Relaxed surfaces of Mg3ZnS4 (P-43m)

Miller indices refer to the conventional cell with roughly a = 5.6 Å. A slab's termination, or an adsorbate's site, needn't be the most stable one. Unless it was free, the lattice is the bulk crystal's, which may come from another functional.

A (110) slab (9 Mg, 12 S and 3 Zn atoms), relaxed in r2SCAN:
24
Lattice="5.5942 0 0 0 7.9114 0 0 0 26.1872" pbc="T T F"
S 1.045 3.79 7.071
Mg 3.254 3.792 7.756
S 4.201 1.941 9.118
Zn 0.269 3.793 9.15
S 4.202 5.645 9.117
Mg 5.313 7.749 9.291
Mg 2.796 1.816 11.096
Mg 2.796 5.77 11.096
S 1.331 7.748 11.113
S 1.401 3.793 11.16
S 4.212 1.73 13.094
Mg 5.523 3.793 13.094
S 4.212 5.856 13.094
Zn 0.015 7.749 13.094
S 1.401 3.793 15.027
Mg 2.796 1.816 15.091
Mg 2.796 5.77 15.091
S 1.331 7.748 15.074
Mg 5.313 7.749 16.896
Zn 0.269 3.793 17.037
S 4.201 1.941 17.07
S 4.202 5.645 17.071
Mg 3.254 3.792 18.431
S 1.045 3.79 19.116

A (110) slab (15 Mg, 20 S and 5 Zn atoms), relaxed in r2SCAN with the first 16 atoms held:
40
Lattice="5.5942 0 0 0 7.9114 0 0 0 32.1709" pbc="T T F"
Zn 0 0 13.144
S 4.231 1.928 13.144
Mg 0 3.956 13.144
S 4.231 5.984 13.144
S 1.363 0 15.071
Mg 2.797 1.978 15.122
Mg 2.797 5.934 15.122
S 1.363 3.956 15.172
Mg 0 0 17.099
S 4.231 2.028 17.099
Zn 0 3.956 17.099
S 4.231 5.883 17.099
S 1.363 3.956 19.027
S 1.363 0 19.127
Mg 2.797 1.978 19.077
Mg 2.797 5.934 19.077
S 1.333 0 7.109
S 1.183 3.956 7.132
Mg 2.452 2.016 7.555
Mg 2.452 5.895 7.555
Mg 5.576 0 9.112
Zn 0.001 3.956 9.124
S 4.212 2.035 9.193
S 4.212 5.876 9.193
S 1.35 3.956 11.1
S 1.331 0 11.193
Mg 2.784 1.972 11.187
Mg 2.784 5.94 11.187
Zn 5.579 0 21.034
Mg 5.584 3.956 21.028
S 4.211 1.929 21.079
S 4.211 5.983 21.079
S 1.382 0 22.952
Mg 2.8 1.981 23.116
S 1.361 3.956 23.056
Mg 2.8 5.931 23.116
Zn 5.206 3.956 24.555
Mg 5.313 0 24.673
S 4.176 2.034 25.112
S 4.176 5.877 25.112
